Relaxed surfaces of ThPt5Si (P4/mmm)

Miller indices refer to the conventional cell with roughly a = 4.1 Å, c = 7.1 Å. A slab's termination, or an adsorbate's site, needn't be the most stable one. Unless it was free, the lattice is the bulk crystal's, which may come from another functional.

A (001) slab (20 Pt, 4 Si and 4 Th atoms), relaxed in r2SCAN:
28
Lattice="5.8051 0 0 0 5.8051 0 0 0 30.0679" pbc="T T F"
Si 2.903 0 8.502
Pt 1.358 1.544 9.21
Pt 4.447 1.544 9.21
Pt 1.358 4.261 9.21
Pt 4.447 4.261 9.21
Th 0 0 11.358
Pt 0 2.903 11.448
Th 2.903 2.903 11.358
Pt 2.903 0 11.555
Pt 1.446 1.456 13.609
Pt 4.359 1.456 13.609
Pt 1.446 4.349 13.609
Pt 4.359 4.349 13.609
Si 2.903 0 15.031
Si 0 2.903 15.037
Pt 1.456 1.446 16.459
Pt 4.349 1.446 16.459
Pt 1.456 4.359 16.459
Pt 4.349 4.359 16.459
Pt 0 2.903 18.513
Pt 2.903 0 18.62
Th 0 0 18.71
Th 2.903 2.903 18.71
Pt 1.544 1.358 20.858
Pt 4.261 1.358 20.858
Pt 1.544 4.447 20.858
Pt 4.261 4.447 20.858
Si 0 2.903 21.566

A (001) slab (10 Pt, 2 Si and 2 Th atoms), relaxed in r2SCAN with the first 5 atoms held:
14
Lattice="4.1049 0 0 0 4.1049 0 0 0 27.8784" pbc="T T F"
Si 2.052 2.052 11.422
Pt 2.052 0 12.844
Pt 0 2.052 12.844
Th 0 0 15.034
Pt 2.052 2.052 15.034
Th 0 0 7.713
Pt 2.052 2.052 7.957
Pt 2.052 0 9.997
Pt 0 2.052 9.997
Pt 2.052 0 17.181
Pt 0 2.052 17.181
Si 2.052 2.052 18.71
Pt 2.052 0 19.984
Pt 0 2.052 19.984

A (112) slab (25 Pt, 5 Si and 5 Th atoms), relaxed in r2SCAN:
35
Lattice="5.8051 0 0 0 9.2674 0 0 0 25.1507" pbc="T T F"
Pt 1.489 2.987 7.896
Pt 4.316 2.987 7.896
Th 0 5.585 7.891
Pt 2.903 5.584 7.945
Si 0 0.931 8.192
Pt 1.431 8.165 8.355
Pt 4.375 8.165 8.355
Pt 1.469 1.159 10.127
Pt 4.336 1.159 10.127
Pt 0 3.822 10.294
Th 2.903 3.833 10.257
Si 2.903 8.382 10.29
Pt 1.417 6.384 10.55
Pt 4.388 6.384 10.55
Pt 1.463 8.632 12.337
Pt 4.342 8.632 12.337
Th 0 1.995 12.575
Pt 2.903 1.995 12.575
Si 0 6.628 12.575
Pt 1.463 4.625 12.813
Pt 4.342 4.625 12.813
Pt 1.417 6.873 14.601
Pt 4.388 6.873 14.601
Pt 0 0.167 14.857
Th 2.903 0.156 14.894
Si 2.903 4.875 14.861
Pt 1.469 2.831 15.024
Pt 4.336 2.831 15.024
Pt 1.431 5.092 16.795
Pt 4.375 5.092 16.795
Si 0 3.059 16.959
Pt 2.903 7.673 17.205
Pt 1.489 1.002 17.254
Pt 4.316 1.002 17.254
Th 0 7.672 17.259

A (113) slab (60 Pt, 12 Si and 12 Th atoms), relaxed in r2SCAN:
84
Lattice="5.8051 0 0 0 22.6283 0 0 0 26.7396" pbc="T T F"
Pt 1.535 2.696 7.508
Pt 4.27 2.696 7.508
Pt 1.422 13.654 8.169
Pt 4.383 13.654 8.169
Si 0 1.21 8.535
Th 0 4.855 8.578
Pt 2.903 4.881 8.607
Th 2.903 16.025 8.621
Pt 0 16.062 8.744
Pt 1.45 7.185 9.561
Pt 4.355 7.185 9.561
Pt 1.448 18.364 9.631
Pt 4.357 18.364 9.631
Si 0 9.172 9.787
Pt 1.481 11.142 9.822
Pt 4.324 11.142 9.822
Si 2.903 20.308 9.785
Pt 1.438 22.324 9.805
Pt 4.367 22.324 9.805
Th 2.903 2.345 10.169
Pt 0 2.494 10.6
Th 0 13.706 10.574
Pt 2.903 13.724 10.568
Pt 1.451 4.87 11.279
Pt 4.354 4.87 11.279
Pt 1.485 16.185 11.441
Pt 4.32 16.185 11.441
Si 2.903 6.914 11.505
Si 0 18.171 11.612
Pt 1.454 8.956 11.748
Pt 4.351 8.956 11.748
Pt 1.446 20.22 11.784
Pt 4.359 20.22 11.784
Pt 2.903 0.144 12.345
Th 0 0.131 12.385
Th 2.903 11.472 12.358
Pt 0 11.423 12.463
Pt 1.493 2.657 13.073
Pt 4.313 2.657 13.073
Pt 1.452 13.976 13.236
Pt 4.353 13.976 13.236
Si 0 4.66 13.291
Si 2.903 16.023 13.449
Pt 1.451 6.707 13.504
Pt 4.354 6.707 13.504
Pt 1.41 18.026 13.666
Pt 4.395 18.026 13.666
Pt 2.903 9.26 14.277
Th 0 9.212 14.381
Pt 0 20.54 14.394
Th 2.903 20.553 14.355
Pt 1.456 0.464 14.955
Pt 4.349 0.464 14.955
Pt 1.449 11.728 14.992
Pt 4.356 11.728 14.992
Si 2.903 2.513 15.127
Si 0 13.769 15.234
Pt 1.417 4.499 15.298
Pt 4.388 4.499 15.298
Pt 1.452 15.813 15.461
Pt 4.353 15.813 15.461
Pt 2.903 18.189 16.139
Pt 0 6.959 16.171
Th 2.903 6.978 16.166
Th 0 18.339 16.57
Pt 1.421 9.541 16.918
Pt 4.384 9.541 16.918
Pt 1.465 20.988 16.934
Pt 4.341 20.988 16.934
Si 0 0.375 16.955
Si 2.903 11.512 16.952
Pt 1.455 2.319 17.109
Pt 4.35 2.319 17.109
Pt 1.453 13.498 17.178
Pt 4.352 13.498 17.178
Pt 2.903 4.621 17.996
Th 0 4.658 18.119
Pt 0 15.802 18.132
Th 2.903 15.828 18.162
Si 2.903 19.474 18.204
Pt 1.48 7.029 18.571
Pt 4.325 7.029 18.571
Pt 1.367 17.988 19.231
Pt 4.438 17.988 19.231

A (111) slab (40 Pt, 8 Si and 8 Th atoms), relaxed in r2SCAN:
56
Lattice="8.3088 0 0 -4.0559 10.8788 0 0 0 26.3932" pbc="T T F"
Si 1.734 0.651 8.289
Pt -0.324 1.599 8.764
Pt -3.265 9.465 8.75
Pt -1.284 4.234 8.873
Pt -2.264 6.854 8.866
Th 4.19 4.692 8.986
Pt 3.125 7.378 9.046
Th 2.139 10.067 9.014
Pt 5.199 1.927 9.129
Pt 2.346 2.468 9.643
Pt 1.313 5.197 9.654
Pt 0.323 7.807 9.668
Pt -0.692 10.547 9.667
Si 0.118 3.189 10.56
Si -1.896 8.546 10.569
Pt 7.128 1.085 11.335
Pt 4.078 9.285 11.335
Pt 6.094 3.861 11.387
Pt 5.106 6.514 11.388
Th 4.246 1.586 11.817
Pt 3.231 4.299 11.783
Th 2.196 7.017 11.757
Pt 1.198 9.746 11.804
Pt 1.326 2.073 12.384
Pt 0.31 4.775 12.41
Pt -0.695 7.482 12.427
Pt -1.688 10.181 12.404
Si 0.111 0.04 13.159
Si -1.942 5.473 13.235
Pt 6.168 0.738 13.983
Pt 5.152 3.44 14.009
Pt 4.11 6.211 13.99
Pt 3.117 8.91 13.966
Pt 3.247 1.214 14.61
Th 2.231 3.927 14.576
Pt 1.224 6.646 14.589
Th 0.226 9.375 14.636
Pt 0.384 1.651 15.006
Pt -2.684 9.878 15.005
Pt -0.651 4.427 15.059
Pt -1.656 7.107 15.058
Si 6.36 2.323 15.833
Si 4.318 7.846 15.824
Pt 5.165 0.316 16.739
Pt 4.132 3.045 16.75
Pt 3.113 5.844 16.726
Pt 2.098 8.585 16.725
Pt 1.279 3.585 17.264
Pt -0.704 9.013 17.347
Th 2.288 0.821 17.407
Th 0.283 6.324 17.379
Pt 7.761 1.279 17.52
Pt 4.685 9.538 17.527
Pt 6.802 3.914 17.63
Pt 5.687 6.926 17.643
Si 4.744 4.861 18.104

A (001) slab (40 Pt, 8 Si and 8 Th atoms), relaxed in r2SCAN:
56
Lattice="5.8051 0 0 0 11.6103 0 0 0 30.0679" pbc="T T F"
Si 5.195 2.897 8.944
Si 0.59 8.703 8.944
Pt 3.888 1.042 9.032
Pt 3.89 4.754 9.035
Pt 1.897 6.847 9.032
Pt 1.895 10.559 9.035
Pt 1.251 1.505 9.188
Pt 1.251 4.291 9.192
Pt 4.535 7.31 9.188
Pt 4.534 10.096 9.192
Th 2.908 2.895 11.272
Th 5.794 5.801 11.315
Th 2.877 8.701 11.272
Th 5.797 11.606 11.315
Pt 2.89 5.798 11.524
Pt 2.895 11.603 11.524
Pt 5.79 2.898 11.56
Pt 5.8 8.704 11.56
Pt 1.459 1.443 13.595
Pt 4.345 1.444 13.593
Pt 1.464 4.353 13.604
Pt 4.349 4.35 13.583
Pt 1.44 7.249 13.593
Pt 4.326 7.249 13.595
Pt 1.436 10.156 13.583
Pt 4.321 10.158 13.604
Si 5.804 2.898 15.003
Si 2.901 5.801 15.035
Si 5.787 8.703 15.003
Si 2.884 11.606 15.035
Pt 1.423 1.451 16.444
Pt 4.342 1.45 16.446
Pt 4.366 4.346 16.434
Pt 1.443 7.255 16.446
Pt 4.362 7.256 16.444
Pt 1.419 10.151 16.434
Pt 1.447 4.349 16.455
Pt 4.339 10.154 16.455
Pt 5.792 2.901 18.514
Pt 2.887 5.801 18.479
Pt 5.798 8.706 18.514
Pt 2.898 11.606 18.479
Th 2.891 2.898 18.723
Th 2.894 8.703 18.723
Th 0.005 5.804 18.767
Th 5.78 11.609 18.767
Pt 4.153 4.409 20.846
Pt 1.632 10.214 20.846
Pt 1.632 1.389 20.851
Pt 4.153 7.194 20.851
Pt 4.8 1.853 21.006
Pt 0.987 3.945 21.003
Pt 0.985 7.658 21.006
Pt 4.798 9.75 21.003
Si 2.292 5.802 21.094
Si 3.493 11.607 21.094
